Relaxed crystal structures

Mg7Bi (P-6m2), relaxed in r2SCAN:
{"group": "P-6m2", "cell": {"a": 6.428, "c": 5.225}, "sites": [["Mg", "1a", 0, 0, 0], ["Mg", "3j", 0.5053, 0.4947, 0], ["Mg", "3k", 0.8342, 0.1658, 0.5], ["Bi", "1d", "1/3", "2/3", 0.5]]}

Mg4Ag3Bi (P4/mmm), relaxed in r2SCAN:
{"group": "P4/mmm", "cell": {"a": 3.371, "c": 14.219}, "sites": [["Bi", "1a", 0, 0, 0], ["Mg", "2h", 0.5, 0.5, 0.1638], ["Ag", "2g", 0, 0, 0.2766], ["Mg", "2h", 0.5, 0.5, 0.387], ["Ag", "1b", 0, 0, 0.5]]}

Mg4Au3Bi (P4/mmm), relaxed in r2SCAN:
{"group": "P4/mmm", "cell": {"a": 3.332, "c": 14.251}, "sites": [["Bi", "1a", 0, 0, 0], ["Mg", "2h", 0.5, 0.5, 0.169], ["Au", "2g", 0, 0, 0.2773], ["Mg", "2h", 0.5, 0.5, 0.3888], ["Au", "1b", 0, 0, 0.5]]}

Mg3Au2Bi (P4/mmm), relaxed in r2SCAN:
{"group": "P4/mmm", "cell": {"a": 3.326, "c": 11.161}, "sites": [["Bi", "1a", 0, 0, 0], ["Mg", "2h", 0.5, 0.5, 0.2174], ["Au", "2g", 0, 0, 0.3568], ["Mg", "1d", 0.5, 0.5, 0.5]]}

Mg4Ag3Bi (P4/mmm), relaxed in r2SCAN:
{"group": "P4/mmm", "cell": {"a": 6.804, "c": 3.469}, "sites": [["Bi", "1a", 0, 0, 0], ["Ag", "1c", 0.5, 0.5, 0], ["Ag", "2f", 0, 0.5, 0], ["Mg", "4k", 0.2685, 0.2685, 0.5]]}

Mg4PdAg2Bi (P4/mmm), relaxed in r2SCAN:
{"group": "P4/mmm", "cell": {"a": 6.8, "c": 3.356}, "sites": [["Bi", "1a", 0, 0, 0], ["Pd", "1c", 0.5, 0.5, 0], ["Ag", "2f", 0, 0.5, 0], ["Mg", "4k", 0.2759, 0.2759, 0.5]]}

Mg3Pd2Bi (P4/mmm), relaxed in r2SCAN:
{"group": "P4/mmm", "cell": {"a": 3.213, "c": 11.247}, "sites": [["Bi", "1a", 0, 0, 0], ["Mg", "2h", 0.5, 0.5, 0.2242], ["Pd", "2g", 0, 0, 0.3589], ["Mg", "1d", 0.5, 0.5, 0.5]]}

Mg7Bi (P-3m1), relaxed in r2SCAN:
{"group": "P-3m1", "cell": {"a": 3.288, "c": 20.645}, "sites": [["Bi", "1a", 0, 0, 0], ["Mg", "2d", "1/3", "2/3", 0.1308], ["Mg", "2c", 0, 0, 0.2531], ["Mg", "2d", "1/3", "2/3", 0.3764], ["Mg", "1b", 0, 0, 0.5]]}

Mg4AgAu2Bi (P4/mmm), relaxed in r2SCAN:
{"group": "P4/mmm", "cell": {"a": 3.343, "c": 14.252}, "sites": [["Bi", "1a", 0, 0, 0], ["Mg", "2h", 0.5, 0.5, 0.1671], ["Au", "2g", 0, 0, 0.2759], ["Mg", "2h", 0.5, 0.5, 0.3844], ["Ag", "1b", 0, 0, 0.5]]}
